Relaxed structures from a DFT study of N2 adsorbed on Al-terminated RuAl(100)

They can include metastable forms and reference structures, such as a clean host or a free molecule. Learned potentials proposed many of the starting structures, and made any amorphous part.

A slab (Al48N2Ru36), relaxed in rev-vdW-DF2 with the first 48 atoms held:
86
Lattice="10.7907 0 0 -4.1503 9.9606 0 0 0 25" pbc="T T F"
Al 0 0 6
Al 4.15 0.83 6
Al 8.3 1.66 6
Al 1.66 2.49 6
Al 5.81 3.32 6
Al -0.83 4.15 6
Al 3.32 4.98 6
Al 7.471 5.81 6
Al 0.83 6.64 6
Al 4.98 7.471 6
Al -1.66 8.3 6
Al 2.49 9.131 6
Ru 2.075 0.415 7.496
Ru 6.225 1.245 7.496
Ru -0.415 2.075 7.496
Ru 3.735 2.905 7.496
Ru 7.886 3.735 7.496
Ru 1.245 4.565 7.496
Ru 5.395 5.395 7.496
Ru -1.245 6.225 7.496
Ru 2.905 7.056 7.496
Ru 7.055 7.886 7.496
Ru 0.415 8.716 7.496
Ru 4.565 9.546 7.496
Al 0 0 8.993
Al 4.15 0.83 8.993
Al 8.3 1.66 8.993
Al 1.66 2.49 8.993
Al 5.81 3.32 8.993
Al -0.83 4.15 8.993
Al 3.32 4.98 8.993
Al 7.471 5.81 8.993
Al 0.83 6.64 8.993
Al 4.98 7.471 8.993
Al -1.66 8.3 8.993
Al 2.49 9.131 8.993
Ru 2.075 0.415 10.489
Ru 6.225 1.245 10.489
Ru -0.415 2.075 10.489
Ru 3.735 2.905 10.489
Ru 7.886 3.735 10.489
Ru 1.245 4.565 10.489
Ru 5.395 5.395 10.489
Ru -1.245 6.225 10.489
Ru 2.905 7.056 10.489
Ru 7.055 7.886 10.489
Ru 0.415 8.716 10.489
Ru 4.565 9.546 10.489
Al 4.146 0.83 11.974
Al 8.291 1.675 11.977
Al 1.67 2.475 11.977
Al 5.814 3.32 11.974
Al -0.848 4.153 11.977
Al 3.332 4.978 11.956
Al 7.472 5.807 11.974
Al 0.823 6.651 11.956
Al 4.987 7.46 11.956
Al -1.662 8.304 11.974
Al 2.478 9.133 11.956
Al -4.132 9.958 11.977
Ru 1.246 4.567 13.448
Ru 4.564 9.544 13.448
Ru 6.221 1.242 13.536
Ru 3.74 2.908 13.536
Ru 5.391 5.399 13.528
Ru -1.244 6.231 13.536
Ru 2.905 7.055 13.503
Ru 7.055 7.88 13.536
Ru 0.42 8.712 13.528
Ru 2.053 0.43 13.567
Ru -0.415 2.075 13.563
Ru 7.908 3.72 13.567
Al 4.143 0.819 14.79
Al 5.818 3.331 14.79
Al 3.293 4.984 14.774
Al 7.463 5.799 14.791
Al 0.844 6.617 14.774
Al 4.966 7.494 14.774
Al -1.653 8.312 14.791
Al 2.518 9.127 14.774
Al 8.227 1.63 14.887
Al 1.734 2.521 14.887
Al -0.83 4.23 14.887
Al 6.641 9.881 14.887
N 9.996 1.505 15.69
N -0.035 2.645 15.69

A slab (Al48N2Ru36), relaxed in rev-vdW-DF2 with the first 48 atoms held:
86
Lattice="10.7907 0 0 -4.1503 9.9606 0 0 0 25" pbc="T T F"
Al 0 0 6
Al 4.15 0.83 6
Al 8.3 1.66 6
Al 1.66 2.49 6
Al 5.81 3.32 6
Al -0.83 4.15 6
Al 3.32 4.98 6
Al 7.471 5.81 6
Al 0.83 6.64 6
Al 4.98 7.471 6
Al -1.66 8.3 6
Al 2.49 9.131 6
Ru 2.075 0.415 7.496
Ru 6.225 1.245 7.496
Ru -0.415 2.075 7.496
Ru 3.735 2.905 7.496
Ru 7.886 3.735 7.496
Ru 1.245 4.565 7.496
Ru 5.395 5.395 7.496
Ru -1.245 6.225 7.496
Ru 2.905 7.056 7.496
Ru 7.055 7.886 7.496
Ru 0.415 8.716 7.496
Ru 4.565 9.546 7.496
Al 0 0 8.993
Al 4.15 0.83 8.993
Al 8.3 1.66 8.993
Al 1.66 2.49 8.993
Al 5.81 3.32 8.993
Al -0.83 4.15 8.993
Al 3.32 4.98 8.993
Al 7.471 5.81 8.993
Al 0.83 6.64 8.993
Al 4.98 7.471 8.993
Al -1.66 8.3 8.993
Al 2.49 9.131 8.993
Ru 2.075 0.415 10.489
Ru 6.225 1.245 10.489
Ru -0.415 2.075 10.489
Ru 3.735 2.905 10.489
Ru 7.886 3.735 10.489
Ru 1.245 4.565 10.489
Ru 5.395 5.395 10.489
Ru -1.245 6.225 10.489
Ru 2.905 7.056 10.489
Ru 7.055 7.886 10.489
Ru 0.415 8.716 10.489
Ru 4.565 9.546 10.489
Al 0 0 11.975
Al 4.144 0.829 11.969
Al 8.302 1.659 11.969
Al 1.659 2.489 11.969
Al 5.811 3.32 11.966
Al -0.828 4.144 11.969
Al 3.32 4.98 11.966
Al 7.469 5.817 11.969
Al 0.829 6.641 11.966
Al 4.982 7.472 11.97
Al -1.661 8.301 11.969
Al 2.497 9.132 11.969
Ru 2.062 0.411 13.54
Ru 6.222 1.245 13.526
Ru -0.413 2.062 13.54
Ru 3.737 2.907 13.528
Ru 7.884 3.739 13.526
Ru 1.246 4.568 13.528
Ru 5.395 5.393 13.528
Ru -1.244 6.222 13.527
Ru 2.903 7.054 13.528
Ru 7.054 7.899 13.541
Ru 0.419 8.716 13.526
Ru 4.579 9.55 13.541
Al 4.142 0.829 14.786
Al 8.297 1.663 14.786
Al 1.661 2.492 14.787
Al 5.812 3.319 14.793
Al -0.828 4.142 14.786
Al 3.32 4.98 14.795
Al 7.469 5.819 14.786
Al 0.828 6.642 14.793
Al 4.979 7.469 14.787
Al -1.656 8.298 14.787
Al 2.498 9.133 14.786
Al 0 0.001 14.879
N 0.002 0.013 16.923
N 0.003 0.022 18.043

A slab (Al48N2Ru36), relaxed in rev-vdW-DF2 with the first 48 atoms held:
86
Lattice="10.7907 0 0 -4.1503 9.9606 0 0 0 25" pbc="T T F"
Al 0 0 6
Al 4.15 0.83 6
Al 8.3 1.66 6
Al 1.66 2.49 6
Al 5.81 3.32 6
Al -0.83 4.15 6
Al 3.32 4.98 6
Al 7.471 5.81 6
Al 0.83 6.64 6
Al 4.98 7.471 6
Al -1.66 8.3 6
Al 2.49 9.131 6
Ru 2.075 0.415 7.496
Ru 6.225 1.245 7.496
Ru -0.415 2.075 7.496
Ru 3.735 2.905 7.496
Ru 7.886 3.735 7.496
Ru 1.245 4.565 7.496
Ru 5.395 5.395 7.496
Ru -1.245 6.225 7.496
Ru 2.905 7.056 7.496
Ru 7.055 7.886 7.496
Ru 0.415 8.716 7.496
Ru 4.565 9.546 7.496
Al 0 0 8.993
Al 4.15 0.83 8.993
Al 8.3 1.66 8.993
Al 1.66 2.49 8.993
Al 5.81 3.32 8.993
Al -0.83 4.15 8.993
Al 3.32 4.98 8.993
Al 7.471 5.81 8.993
Al 0.83 6.64 8.993
Al 4.98 7.471 8.993
Al -1.66 8.3 8.993
Al 2.49 9.131 8.993
Ru 2.075 0.415 10.489
Ru 6.225 1.245 10.489
Ru -0.415 2.075 10.489
Ru 3.735 2.905 10.489
Ru 7.886 3.735 10.489
Ru 1.245 4.565 10.489
Ru 5.395 5.395 10.489
Ru -1.245 6.225 10.489
Ru 2.905 7.056 10.489
Ru 7.055 7.886 10.489
Ru 0.415 8.716 10.489
Ru 4.565 9.546 10.489
Al -0.001 0 11.966
Al 4.151 0.832 11.969
Al 8.3 1.661 11.969
Al 1.667 2.491 11.969
Al 5.81 3.32 11.975
Al -0.837 4.149 11.969
Al 3.321 4.98 11.969
Al 7.469 5.809 11.969
Al 0.831 6.64 11.966
Al 4.982 7.464 11.969
Al -1.66 8.3 11.966
Al 2.488 9.137 11.969
Ru 2.073 0.413 13.528
Ru 6.224 1.259 13.54
Ru -0.411 2.075 13.527
Ru 3.748 2.909 13.54
Ru 7.872 3.732 13.54
Ru 1.241 4.565 13.526
Ru 5.397 5.382 13.54
Ru -1.243 6.227 13.528
Ru 2.904 7.059 13.527
Ru 7.056 7.888 13.528
Ru 0.414 8.713 13.528
Ru 4.567 9.542 13.526
Al 10.789 0.001 14.793
Al 4.149 0.829 14.787
Al 8.305 1.657 14.786
Al 1.668 2.492 14.786
Al -0.838 4.149 14.786
Al 3.316 4.983 14.786
Al 7.471 5.812 14.787
Al 0.832 6.639 14.793
Al 4.982 7.462 14.786
Al -1.66 8.3 14.795
Al 2.489 9.139 14.786
Al 5.81 3.32 14.879
N 5.81 3.319 16.923
N 5.809 3.317 18.043
